Relaxed structures from a DFT study of an adlayer of Cp on Si-terminated Mo3Si(110)

They can include metastable forms and reference structures, such as a clean host or a free molecule. Learned potentials proposed many of the starting structures, and made any amorphous part.

A slab (C15H15Mo72Si36), relaxed in rev-vdW-DF2 with the first 48 atoms held:
138
Lattice="14.6733 0 0 -4.8911 13.8341 0 0 0 25" pbc="T T F"
Si 7.337 0 6
Si 3.261 1.153 6
Si -0.815 2.306 6
Si 9.782 3.459 6
Si 5.706 4.611 6
Si 1.63 5.764 6
Si -2.446 6.917 6
Si 8.152 8.07 6
Si 4.076 9.223 6
Si 0 10.376 6
Si -4.076 11.528 6
Si 6.522 12.681 6
Mo 0.815 0.288 6.865
Mo 9.782 0.865 6.865
Mo 7.337 2.594 6.865
Mo 1.63 3.17 6.865
Mo -0.815 4.9 6.865
Mo 8.152 5.476 6.865
Mo 5.706 7.205 6.865
Mo 0 7.782 6.865
Mo -2.446 9.511 6.865
Mo 6.521 10.087 6.865
Mo 4.076 11.817 6.865
Mo -1.63 12.393 6.865
Mo 5.299 0.576 7.729
Mo 12.635 0.576 7.729
Mo 4.484 2.882 7.729
Mo 11.82 2.882 7.729
Mo 3.668 5.188 7.729
Mo 11.005 5.188 7.729
Mo 2.853 7.493 7.729
Mo 10.19 7.493 7.729
Mo 2.038 9.799 7.729
Mo 9.375 9.799 7.729
Mo 1.223 12.105 7.729
Mo 8.559 12.105 7.729
Mo 8.152 0.288 8.594
Mo 2.446 0.865 8.594
Mo 0 2.594 8.594
Mo 8.967 3.17 8.594
Mo 6.522 4.9 8.594
Mo 0.815 5.476 8.594
Mo -1.63 7.205 8.594
Mo 7.337 7.782 8.594
Mo 4.891 9.511 8.594
Mo -0.815 10.087 8.594
Mo -3.261 11.817 8.594
Mo 5.706 12.393 8.594
Si 0.004 0 9.425
Si 10.592 1.135 9.425
Si 6.533 2.308 9.433
Si 2.431 3.458 9.439
Si -1.619 4.608 9.421
Si 8.959 5.764 9.415
Si 4.888 6.923 9.423
Si 0.803 8.062 9.435
Si -3.261 9.233 9.422
Si 7.321 10.383 9.435
Si 3.264 11.537 9.426
Si -0.813 12.684 9.41
Mo 4.15 1.47 10.303
Mo 12.968 1.966 10.31
Mo 10.694 3.789 10.316
Mo 4.769 4.323 10.328
Mo 11.314 6.594 10.307
Mo 9.045 8.42 10.319
Mo 3.183 8.909 10.304
Mo 0.905 10.741 10.336
Mo 9.661 11.243 10.335
Mo 2.559 6.069 10.379
Mo 7.451 12.99 10.388
Mo 1.531 13.488 10.381
Mo 8.578 1.756 11.141
Mo 0.391 4.025 11.146
Mo 7.77 4.052 11.14
Mo -0.443 6.328 11.137
Mo 6.943 6.357 11.12
Mo -1.25 8.631 11.141
Mo -2.038 10.953 11.13
Mo -2.826 13.271 11.147
Mo 4.473 13.266 11.145
Mo 1.199 1.721 11.181
Mo 6.106 8.645 11.177
Mo 5.282 10.951 11.156
Mo 11.299 1.452 12.037
Mo 5.805 2.087 12.011
Mo 1.507 8.336 12.007
Mo 12.303 4.347 12.111
Mo 9.719 6.036 12.102
Mo 10.696 8.956 12.069
Mo 3.092 3.641 12.197
Mo 7.977 10.555 12.198
Mo 2.643 11.264 12.199
Mo 4.227 6.669 12.267
Mo -0.152 12.905 12.263
Mo 9.135 13.588 12.271
Si 5.694 4.582 12.61
Si 0.035 10.345 12.619
Si 10.59 11.48 12.62
Si 7.346 0.08 12.692
Si 3.331 1.162 12.677
Si 13.756 2.299 12.692
Si 9.864 3.51 12.691
Si 1.565 5.8 12.688
Si 12.137 6.878 12.687
Si 8.221 8.046 12.686
Si 4.006 9.176 12.68
Si 6.467 12.73 12.693
C 4.69 5.26 14.372
C 3.676 6.352 14.377
C 0.38 11.492 14.372
C 9.586 12.162 14.371
C 0.466 12.984 14.37
C 8.584 13.268 14.375
C 3.932 3.984 14.541
C 2.567 4.234 14.541
C 2.288 5.709 14.485
C 8.813 10.893 14.539
C 7.451 11.161 14.544
C 2.668 12.053 14.549
C 7.189 12.639 14.49
C 1.948 13.37 14.484
C 1.775 10.993 14.551
H 4.407 3.051 14.834
H 1.799 3.492 14.768
H 2.003 9.969 14.838
H 9.277 9.954 14.829
H 6.677 10.424 14.769
H 3.732 11.967 14.776
H 13.683 0.285 15.028
H 5.591 5.418 14.982
H 3.877 7.203 15.032
H -0.413 11.046 14.991
H -4.191 12.31 14.991
H -0.227 13.511 15.031
H 7.083 0.24 15.295
H 1.648 6.094 15.294
H 6.56 13.036 15.302

A slab (C15H15Mo72Si36), relaxed in rev-vdW-DF2 with the first 48 atoms held:
138
Lattice="14.6733 0 0 -4.8911 13.8341 0 0 0 25" pbc="T T F"
Si 7.337 0 6
Si 3.261 1.153 6
Si -0.815 2.306 6
Si 9.782 3.459 6
Si 5.706 4.611 6
Si 1.63 5.764 6
Si -2.446 6.917 6
Si 8.152 8.07 6
Si 4.076 9.223 6
Si 0 10.376 6
Si -4.076 11.528 6
Si 6.522 12.681 6
Mo 0.815 0.288 6.865
Mo 9.782 0.865 6.865
Mo 7.337 2.594 6.865
Mo 1.63 3.17 6.865
Mo -0.815 4.9 6.865
Mo 8.152 5.476 6.865
Mo 5.706 7.205 6.865
Mo 0 7.782 6.865
Mo -2.446 9.511 6.865
Mo 6.521 10.087 6.865
Mo 4.076 11.817 6.865
Mo -1.63 12.393 6.865
Mo 5.299 0.576 7.729
Mo 12.635 0.576 7.729
Mo 4.484 2.882 7.729
Mo 11.82 2.882 7.729
Mo 3.668 5.188 7.729
Mo 11.005 5.188 7.729
Mo 2.853 7.493 7.729
Mo 10.19 7.493 7.729
Mo 2.038 9.799 7.729
Mo 9.375 9.799 7.729
Mo 1.223 12.105 7.729
Mo 8.559 12.105 7.729
Mo 8.152 0.288 8.594
Mo 2.446 0.865 8.594
Mo 0 2.594 8.594
Mo 8.967 3.17 8.594
Mo 6.522 4.9 8.594
Mo 0.815 5.476 8.594
Mo -1.63 7.205 8.594
Mo 7.337 7.782 8.594
Mo 4.891 9.511 8.594
Mo -0.815 10.087 8.594
Mo -3.261 11.817 8.594
Mo 5.706 12.393 8.594
Si 10.594 1.16 9.445
Si 6.527 2.325 9.428
Si 2.445 3.458 9.421
Si 8.959 5.762 9.425
Si 4.914 6.908 9.432
Si 0.812 8.062 9.449
Si -3.247 9.225 9.43
Si 7.327 10.369 9.425
Si 3.264 11.53 9.443
Si -0.838 12.692 9.442
Si -4.879 13.833 9.425
Si -1.619 4.612 9.452
Mo 4.162 1.524 10.339
Mo 12.962 2.003 10.331
Mo 10.693 3.788 10.312
Mo 2.534 6.066 10.307
Mo 11.326 6.581 10.326
Mo 9.069 8.396 10.318
Mo 3.164 8.893 10.305
Mo 0.893 10.681 10.317
Mo 9.69 11.201 10.318
Mo 7.434 12.998 10.307
Mo 1.531 13.549 10.304
Mo 4.789 4.265 10.394
Mo 1.201 1.729 11.138
Mo 7.759 4.043 11.148
Mo -0.408 6.341 11.147
Mo 6.954 6.364 11.147
Mo -1.227 8.642 11.14
Mo 4.494 13.263 11.146
Mo 8.551 1.731 11.167
Mo 0.432 4.037 11.162
Mo 6.124 8.663 11.15
Mo -2.042 10.937 11.154
Mo 5.311 10.961 11.15
Mo -2.878 13.236 11.155
Mo 4.17 6.717 12.029
Mo 2.511 11.264 12.043
Mo 11.335 1.417 12.06
Mo 9.692 6.021 12.094
Mo 10.671 8.959 12.118
Mo 8.075 10.642 12.106
Mo -0.072 12.923 12.057
Mo 9.037 13.571 12.081
Mo 5.913 2.043 12.197
Mo 12.364 4.367 12.172
Mo 1.51 8.32 12.168
Mo 3.1 3.668 12.277
Si 3.296 1.105 12.623
Si 9.886 3.494 12.673
Si 5.726 4.689 12.69
Si 1.723 5.811 12.673
Si 12.144 6.904 12.681
Si 8.24 8.11 12.689
Si 3.984 9.213 12.665
Si 10.51 11.491 12.693
Si 6.602 12.719 12.684
Si 2.398 13.756 12.678
Si 13.844 2.266 12.775
Si 0.024 10.406 12.77
C 3.664 2.26 14.372
C 3.73 3.753 14.376
H -0.761 5.025 14.388
H -0.053 7.672 14.391
C 5.068 1.777 14.538
C 5.947 2.85 14.541
C 5.208 4.156 14.482
C -1.309 4.112 14.617
C 0.496 8.584 14.62
C -0.679 2.776 14.739
C -0.133 9.92 14.738
H 5.309 0.758 14.832
H 7.013 2.779 14.764
H 2.886 1.803 15.002
H 0.391 2.695 14.964
H 3.034 4.273 15.04
H -1.203 10.008 14.958
C 12.069 4.019 15.116
C 1.793 8.677 15.117
H 11.364 4.843 15.197
H 2.498 7.852 15.199
H 5.448 4.867 15.287
C 13.007 1.954 15.422
C 0.859 10.743 15.416
C 11.849 2.679 15.588
C 2.017 10.018 15.584
H 13.144 0.899 15.66
H 0.722 11.796 15.656
H 10.91 2.302 15.991
H 2.957 10.394 15.984

A slab (C20H20Mo72Si36), relaxed in rev-vdW-DF2 with the first 48 atoms held:
148
Lattice="14.6733 0 0 -4.8911 13.8341 0 0 0 25" pbc="T T F"
Si 7.337 0 6
Si 3.261 1.153 6
Si -0.815 2.306 6
Si 9.782 3.459 6
Si 5.706 4.611 6
Si 1.63 5.764 6
Si -2.446 6.917 6
Si 8.152 8.07 6
Si 4.076 9.223 6
Si 0 10.376 6
Si -4.076 11.528 6
Si 6.522 12.681 6
Mo 0.815 0.288 6.865
Mo 9.782 0.865 6.865
Mo 7.337 2.594 6.865
Mo 1.63 3.17 6.865
Mo -0.815 4.9 6.865
Mo 8.152 5.476 6.865
Mo 5.706 7.205 6.865
Mo 0 7.782 6.865
Mo -2.446 9.511 6.865
Mo 6.521 10.087 6.865
Mo 4.076 11.817 6.865
Mo -1.63 12.393 6.865
Mo 5.299 0.576 7.729
Mo 12.635 0.576 7.729
Mo 4.484 2.882 7.729
Mo 11.82 2.882 7.729
Mo 3.668 5.188 7.729
Mo 11.005 5.188 7.729
Mo 2.853 7.493 7.729
Mo 10.19 7.493 7.729
Mo 2.038 9.799 7.729
Mo 9.375 9.799 7.729
Mo 1.223 12.105 7.729
Mo 8.559 12.105 7.729
Mo 8.152 0.288 8.594
Mo 2.446 0.865 8.594
Mo 0 2.594 8.594
Mo 8.967 3.17 8.594
Mo 6.522 4.9 8.594
Mo 0.815 5.476 8.594
Mo -1.63 7.205 8.594
Mo 7.337 7.782 8.594
Mo 4.891 9.511 8.594
Mo -0.815 10.087 8.594
Mo -3.261 11.817 8.594
Mo 5.706 12.393 8.594
Si 0.004 0.016 9.42
Si 10.592 1.155 9.422
Si 6.519 2.315 9.419
Si 2.444 3.462 9.413
Si -1.615 4.606 9.437
Si 8.964 5.75 9.431
Si 4.902 6.92 9.432
Si 0.808 8.07 9.43
Si -3.253 9.213 9.437
Si 7.34 10.376 9.427
Si 3.262 11.537 9.426
Si -0.825 12.681 9.431
Mo 4.165 1.516 10.342
Mo 10.715 3.749 10.334
Mo 2.522 6.075 10.308
Mo 11.334 6.585 10.322
Mo 9.066 8.393 10.306
Mo 3.141 8.935 10.328
Mo 9.706 11.199 10.32
Mo 7.408 13.032 10.297
Mo 1.555 13.514 10.305
Mo 12.924 2.005 10.384
Mo 4.79 4.264 10.38
Mo 0.932 10.68 10.377
Mo 1.224 1.726 11.121
Mo 8.537 1.72 11.138
Mo 7.727 4.036 11.149
Mo 6.945 6.362 11.136
Mo -1.226 8.643 11.139
Mo 6.141 8.66 11.139
Mo -2.059 10.946 11.123
Mo 5.316 10.973 11.126
Mo -2.874 13.233 11.145
Mo 0.431 4.038 11.165
Mo -0.406 6.341 11.165
Mo 4.496 13.264 11.188
Mo 4.179 6.701 12.015
Mo -0.117 12.95 12.012
Mo 9.065 13.534 12.02
Mo 9.663 6.029 12.061
Mo 8.082 10.647 12.055
Mo 5.91 2.037 12.195
Mo 12.4 4.426 12.202
Mo 1.464 8.253 12.195
Mo 10.705 8.974 12.161
Mo 11.241 1.395 12.263
Mo 3.112 3.688 12.262
Mo 2.596 11.28 12.268
Si 3.287 1.12 12.629
Si 9.792 3.51 12.617
Si 4.069 9.198 12.611
Si -0.752 2.246 12.691
Si 5.706 4.691 12.695
Si 1.71 5.776 12.685
Si 12.152 6.921 12.673
Si 8.257 8.117 12.675
Si -0.059 10.419 12.686
Si 6.624 12.683 12.682
Si 2.39 13.788 12.677
Si 10.553 11.523 12.772
C 11.787 1.712 14.368
C 3.645 2.235 14.379
C 10.785 2.818 14.37
C 3.732 3.733 14.365
H -2.357 9.416 14.409
C 3.062 9.874 14.372
C 2.042 10.96 14.377
C 13.183 2.343 14.481
C 5.935 2.802 14.541
C 12.918 3.82 14.546
C 5.215 4.12 14.483
C 11.556 4.085 14.545
C 2.313 8.595 14.543
C 0.946 8.835 14.542
C 0.656 10.308 14.488
C 5.042 1.742 14.557
C -3.335 9.824 14.659
C -3.64 11.269 14.739
H 5.274 0.718 14.838
H 7 2.715 14.763
H -0.98 4.554 14.773
H 11.091 5.023 14.836
H 2.794 7.663 14.831
H 0.187 8.084 14.77
H -2.84 11.999 14.912
H 11.579 0.86 15.021
H 2.861 1.801 15.017
H 9.891 2.663 14.992
H 3.044 4.259 15.032
H 3.962 10.039 14.982
H 2.237 11.813 15.031
C 10.254 9.13 15.184
H 13.813 1.946 15.293
H 5.458 4.817 15.302
H 10.181 8.048 15.272
H 0.02 10.688 15.303
C 9.755 11.348 15.43
C 9.272 10.075 15.636
H 9.227 12.277 15.642
H 8.296 9.819 16.046

A slab (C20H20Mo72Si36), relaxed in rev-vdW-DF2 with the first 48 atoms held:
148
Lattice="14.6733 0 0 -4.8911 13.8341 0 0 0 25" pbc="T T F"
Si 7.337 0 6
Si 3.261 1.153 6
Si -0.815 2.306 6
Si 9.782 3.459 6
Si 5.706 4.611 6
Si 1.63 5.764 6
Si -2.446 6.917 6
Si 8.152 8.07 6
Si 4.076 9.223 6
Si 0 10.376 6
Si -4.076 11.528 6
Si 6.522 12.681 6
Mo 0.815 0.288 6.865
Mo 9.782 0.865 6.865
Mo 7.337 2.594 6.865
Mo 1.63 3.17 6.865
Mo -0.815 4.9 6.865
Mo 8.152 5.476 6.865
Mo 5.706 7.205 6.865
Mo 0 7.782 6.865
Mo -2.446 9.511 6.865
Mo 6.521 10.087 6.865
Mo 4.076 11.817 6.865
Mo -1.63 12.393 6.865
Mo 5.299 0.576 7.729
Mo 12.635 0.576 7.729
Mo 4.484 2.882 7.729
Mo 11.82 2.882 7.729
Mo 3.668 5.188 7.729
Mo 11.005 5.188 7.729
Mo 2.853 7.493 7.729
Mo 10.19 7.493 7.729
Mo 2.038 9.799 7.729
Mo 9.375 9.799 7.729
Mo 1.223 12.105 7.729
Mo 8.559 12.105 7.729
Mo 8.152 0.288 8.594
Mo 2.446 0.865 8.594
Mo 0 2.594 8.594
Mo 8.967 3.17 8.594
Mo 6.522 4.9 8.594
Mo 0.815 5.476 8.594
Mo -1.63 7.205 8.594
Mo 7.337 7.782 8.594
Mo 4.891 9.511 8.594
Mo -0.815 10.087 8.594
Mo -3.261 11.817 8.594
Mo 5.706 12.393 8.594
Si 0.012 0.003 9.432
Si 10.588 1.146 9.45
Si 6.528 2.302 9.448
Si 2.445 3.458 9.442
Si -1.626 4.617 9.445
Si 8.956 5.76 9.434
Si 4.898 6.933 9.438
Si 0.799 8.08 9.428
Si -3.261 9.221 9.438
Si 7.333 10.369 9.436
Si 3.26 11.531 9.42
Si -0.827 12.662 9.431
Mo 4.174 1.473 10.306
Mo 12.956 1.998 10.325
Mo 10.695 3.781 10.307
Mo 4.819 4.285 10.32
Mo 2.52 6.119 10.308
Mo 11.33 6.58 10.312
Mo 9.039 8.397 10.333
Mo 3.137 8.943 10.336
Mo 9.682 11.204 10.309
Mo 7.429 12.983 10.308
Mo 1.55 13.502 10.309
Mo 0.928 10.686 10.391
Mo 1.213 1.735 11.148
Mo 8.552 1.731 11.149
Mo 0.4 4.033 11.13
Mo 7.751 4.034 11.136
Mo 6.132 8.637 11.142
Mo -2.069 10.955 11.142
Mo 5.313 10.96 11.134
Mo -2.868 13.266 11.148
Mo -0.405 6.343 11.166
Mo 6.934 6.333 11.153
Mo -1.233 8.641 11.153
Mo 4.457 13.239 11.177
Mo -0.127 12.981 12.034
Mo 11.337 1.413 12.056
Mo 3.198 3.727 12.051
Mo 9.696 6.016 12.079
Mo 4.164 6.639 12.062
Mo 10.664 8.962 12.061
Mo 9.046 13.575 12.074
Mo 5.821 2.067 12.171
Mo 12.352 4.367 12.166
Mo 1.455 8.246 12.201
Mo 8.028 10.617 12.164
Mo 2.615 11.28 12.275
Si 4.072 9.162 12.621
Si 3.339 1.204 12.669
Si 9.875 3.49 12.667
Si 1.716 5.734 12.677
Si 12.123 6.898 12.676
Si -0.066 10.427 12.693
Si 10.49 11.503 12.672
Si 6.599 12.729 12.672
Si 2.342 13.813 12.679
Si 13.831 2.267 12.771
Si 5.671 4.62 12.773
Si 8.196 8.048 12.779
H 7.438 2.512 14.395
H -0.775 5.033 14.375
C 3.074 9.834 14.372
H 6.424 10.201 14.37
C 2.078 10.95 14.375
C 2.29 8.573 14.541
C 0.93 8.851 14.545
C 0.679 10.329 14.483
C 6.448 2.9 14.632
C -1.308 4.113 14.616
C 7.403 9.799 14.626
C -0.659 2.788 14.733
C 6.127 4.342 14.741
C 7.71 8.356 14.74
H 2.744 7.63 14.833
H 0.148 8.124 14.774
H 0.417 2.713 14.927
H 6.926 5.064 14.945
H 6.907 7.636 14.933
H 3.961 9.977 15.007
H 2.293 11.792 15.038
C 5.37 2.185 15.146
C 12.076 4.003 15.128
C 8.481 10.508 15.148
H 5.314 1.102 15.229
H 11.358 4.816 15.208
H 8.544 11.591 15.226
H 0.045 10.73 15.289
C 13.047 1.953 15.427
C 4.85 4.393 15.437
C 8.981 8.296 15.446
C 11.879 2.662 15.604
C 4.379 3.112 15.618
C 9.46 9.574 15.629
H 13.202 0.902 15.666
H 4.316 5.312 15.676
H 9.507 7.373 15.687
H 10.949 2.273 16.017
H 3.41 2.838 16.034
H 10.429 9.842 16.048

A slab (C20H20Mo72Si36), relaxed in rev-vdW-DF2 with the first 48 atoms held:
148
Lattice="14.6733 0 0 -4.8911 13.8341 0 0 0 25" pbc="T T F"
Si 7.337 0 6
Si 3.261 1.153 6
Si -0.815 2.306 6
Si 9.782 3.459 6
Si 5.706 4.611 6
Si 1.63 5.764 6
Si -2.446 6.917 6
Si 8.152 8.07 6
Si 4.076 9.223 6
Si 0 10.376 6
Si -4.076 11.528 6
Si 6.522 12.681 6
Mo 0.815 0.288 6.865
Mo 9.782 0.865 6.865
Mo 7.337 2.594 6.865
Mo 1.63 3.17 6.865
Mo -0.815 4.9 6.865
Mo 8.152 5.476 6.865
Mo 5.706 7.205 6.865
Mo 0 7.782 6.865
Mo -2.446 9.511 6.865
Mo 6.521 10.087 6.865
Mo 4.076 11.817 6.865
Mo -1.63 12.393 6.865
Mo 5.299 0.576 7.729
Mo 12.635 0.576 7.729
Mo 4.484 2.882 7.729
Mo 11.82 2.882 7.729
Mo 3.668 5.188 7.729
Mo 11.005 5.188 7.729
Mo 2.853 7.493 7.729
Mo 10.19 7.493 7.729
Mo 2.038 9.799 7.729
Mo 9.375 9.799 7.729
Mo 1.223 12.105 7.729
Mo 8.559 12.105 7.729
Mo 8.152 0.288 8.594
Mo 2.446 0.865 8.594
Mo 0 2.594 8.594
Mo 8.967 3.17 8.594
Mo 6.522 4.9 8.594
Mo 0.815 5.476 8.594
Mo -1.63 7.205 8.594
Mo 7.337 7.782 8.594
Mo 4.891 9.511 8.594
Mo -0.815 10.087 8.594
Mo -3.261 11.817 8.594
Mo 5.706 12.393 8.594
Si 0 0.005 9.424
Si 10.589 1.148 9.428
Si 6.529 2.303 9.423
Si 2.434 3.462 9.435
Si -1.627 4.617 9.421
Si 8.971 5.768 9.404
Si 4.891 6.922 9.424
Si 0.807 8.065 9.428
Si -3.253 9.22 9.423
Si 7.325 10.379 9.435
Si 3.264 11.534 9.421
Si -0.811 12.684 9.404
Mo 4.151 1.472 10.304
Mo 12.968 1.99 10.306
Mo 10.691 3.827 10.336
Mo 4.77 4.329 10.328
Mo 9.042 8.389 10.304
Mo 3.186 8.907 10.306
Mo 0.909 10.744 10.336
Mo 9.661 11.246 10.328
Mo 2.559 6.071 10.377
Mo 11.309 6.572 10.379
Mo 7.45 12.988 10.377
Mo 1.527 13.489 10.379
Mo 8.557 1.737 11.135
Mo 7.751 4.052 11.124
Mo -0.423 6.338 11.138
Mo 6.961 6.362 11.138
Mo -1.225 8.654 11.135
Mo -2.032 10.969 11.124
Mo -2.821 13.279 11.138
Mo 4.468 13.255 11.138
Mo 1.213 1.728 11.167
Mo 0.393 4.029 11.152
Mo 6.104 8.645 11.167
Mo 5.284 10.946 11.152
Mo 11.292 1.424 12.007
Mo 5.805 2.09 12.006
Mo 1.509 8.341 12.007
Mo 10.696 9.007 12.006
Mo 3.09 3.643 12.192
Mo 12.43 4.344 12.201
Mo 7.981 10.56 12.193
Mo 2.648 11.261 12.201
Mo 9.635 5.998 12.266
Mo 4.227 6.667 12.264
Mo -0.147 12.915 12.266
Mo 9.118 13.584 12.264
Si 9.824 3.442 12.622
Si 5.7 4.585 12.611
Si 0.042 10.359 12.622
Si 10.591 11.503 12.611
Si 7.34 0.067 12.693
Si 3.329 1.164 12.679
Si 13.796 2.258 12.682
Si 1.574 5.804 12.691
Si -2.443 6.984 12.693
Si 8.221 8.081 12.679
Si 4.013 9.175 12.682
Si 6.466 12.721 12.691
C 10.163 4.576 14.378
C 4.694 5.255 14.365
C 10.257 6.069 14.372
C 3.677 6.348 14.37
C 0.381 11.493 14.378
C 9.586 12.172 14.365
C 0.475 12.986 14.372
C 8.568 13.265 14.37
C 3.936 3.979 14.531
C 2.57 4.228 14.532
C 12.456 5.127 14.547
C 2.288 5.704 14.489
C 11.742 6.448 14.489
C 8.827 10.896 14.531
C 7.461 11.145 14.532
C 2.673 12.044 14.546
C 7.179 12.621 14.489
C 1.96 13.366 14.489
C 11.556 4.071 14.554
C 1.774 10.988 14.554
H 4.412 3.046 14.822
H 11.781 3.045 14.837
H 1.806 3.48 14.757
H -1.154 5.033 14.771
H 1.999 9.963 14.837
H 9.302 9.963 14.822
H 6.697 10.398 14.757
H 3.737 11.951 14.771
H 13.662 0.281 15.027
H 9.37 4.137 15.002
H 5.587 5.415 14.988
H 9.567 6.601 15.032
H 3.879 7.198 15.027
H -0.412 11.054 15.001
H -4.195 12.332 14.987
H -0.215 13.518 15.032
H 7.097 0.231 15.304
H 1.662 6.085 15.312
H 11.988 7.148 15.303
H 6.553 13.003 15.312

A slab (C20H20Mo72Si36), relaxed in rev-vdW-DF2 with the first 48 atoms held:
148
Lattice="14.6733 0 0 -4.8911 13.8341 0 0 0 25" pbc="T T F"
Si 7.337 0 6
Si 3.261 1.153 6
Si -0.815 2.306 6
Si 9.782 3.459 6
Si 5.706 4.611 6
Si 1.63 5.764 6
Si -2.446 6.917 6
Si 8.152 8.07 6
Si 4.076 9.223 6
Si 0 10.376 6
Si -4.076 11.528 6
Si 6.522 12.681 6
Mo 0.815 0.288 6.865
Mo 9.782 0.865 6.865
Mo 7.337 2.594 6.865
Mo 1.63 3.17 6.865
Mo -0.815 4.9 6.865
Mo 8.152 5.476 6.865
Mo 5.706 7.205 6.865
Mo 0 7.782 6.865
Mo -2.446 9.511 6.865
Mo 6.521 10.087 6.865
Mo 4.076 11.817 6.865
Mo -1.63 12.393 6.865
Mo 5.299 0.576 7.729
Mo 12.635 0.576 7.729
Mo 4.484 2.882 7.729
Mo 11.82 2.882 7.729
Mo 3.668 5.188 7.729
Mo 11.005 5.188 7.729
Mo 2.853 7.493 7.729
Mo 10.19 7.493 7.729
Mo 2.038 9.799 7.729
Mo 9.375 9.799 7.729
Mo 1.223 12.105 7.729
Mo 8.559 12.105 7.729
Mo 8.152 0.288 8.594
Mo 2.446 0.865 8.594
Mo 0 2.594 8.594
Mo 8.967 3.17 8.594
Mo 6.522 4.9 8.594
Mo 0.815 5.476 8.594
Mo -1.63 7.205 8.594
Mo 7.337 7.782 8.594
Mo 4.891 9.511 8.594
Mo -0.815 10.087 8.594
Mo -3.261 11.817 8.594
Mo 5.706 12.393 8.594
Si 0.011 0.004 9.434
Si 10.586 1.151 9.446
Si 6.525 2.299 9.445
Si 2.443 3.456 9.445
Si -1.629 4.622 9.447
Si 8.955 5.762 9.431
Si 4.898 6.935 9.436
Si 0.798 8.08 9.429
Si -3.256 9.216 9.441
Si 7.339 10.366 9.431
Si 3.26 11.53 9.42
Si -0.827 12.666 9.432
Mo 4.17 1.47 10.309
Mo 12.952 2.006 10.323
Mo 10.692 3.79 10.31
Mo 4.816 4.282 10.319
Mo 2.519 6.117 10.306
Mo 11.322 6.597 10.327
Mo 9.064 8.385 10.318
Mo 3.137 8.941 10.335
Mo 9.707 11.191 10.328
Mo 7.424 13.001 10.294
Mo 1.551 13.5 10.309
Mo 0.928 10.684 10.389
Mo 1.205 1.731 11.149
Mo 8.55 1.73 11.148
Mo 0.396 4.032 11.132
Mo 7.743 4.03 11.133
Mo 6.929 6.329 11.148
Mo -2.066 10.958 11.134
Mo 5.31 10.965 11.136
Mo -0.403 6.343 11.164
Mo -1.237 8.646 11.152
Mo 6.136 8.639 11.15
Mo 4.458 13.24 11.177
Mo -2.87 13.263 11.151
Mo 11.326 1.406 12.047
Mo -0.128 12.98 12.036
Mo 3.195 3.725 12.052
Mo 9.665 6.007 12.086
Mo 4.163 6.639 12.058
Mo 8.067 10.637 12.052
Mo 9.024 13.567 12.062
Mo 5.823 2.065 12.169
Mo 12.35 4.365 12.175
Mo 1.457 8.246 12.2
Mo 10.713 8.985 12.175
Mo 2.611 11.278 12.276
Si 4.073 9.166 12.619
Si 3.337 1.203 12.672
Si 9.873 3.49 12.667
Si 1.714 5.734 12.678
Si 12.131 6.884 12.671
Si 8.252 8.095 12.678
Si -0.064 10.431 12.69
Si 6.603 12.711 12.676
Si 2.341 13.811 12.678
Si 13.828 2.261 12.768
Si 5.661 4.617 12.772
Si 10.546 11.552 12.773
H 7.458 2.539 14.383
H -0.778 5.017 14.386
H -2.374 9.399 14.401
C 3.07 9.846 14.37
C 2.068 10.952 14.378
C 2.297 8.579 14.539
C 0.935 8.845 14.544
C 0.672 10.322 14.486
C 6.461 2.906 14.621
C -1.323 4.102 14.616
C -3.356 9.806 14.638
C -0.688 2.769 14.734
C 6.112 4.341 14.739
C -3.659 11.251 14.736
H 2.761 7.639 14.831
H 0.163 8.109 14.778
H 0.384 2.686 14.944
H 6.892 5.084 14.945
H -2.858 11.975 14.925
H 3.968 9.995 14.988
H 2.277 11.798 15.037
C 5.396 2.166 15.128
C 12.055 4.004 15.118
H 5.365 1.082 15.208
H 11.347 4.825 15.2
H 10.165 8.024 15.248
C 10.233 9.106 15.16
H 0.04 10.715 15.297
C 13.002 1.943 15.418
C 4.832 4.362 15.429
C 9.739 11.322 15.432
C 11.84 2.663 15.588
C 4.386 3.071 15.604
C 9.254 10.047 15.625
H 13.141 0.889 15.653
H 4.279 5.269 15.672
H 9.215 12.249 15.661
H 10.903 2.283 15.992
H 3.423 2.775 16.017
H 8.282 9.788 16.041
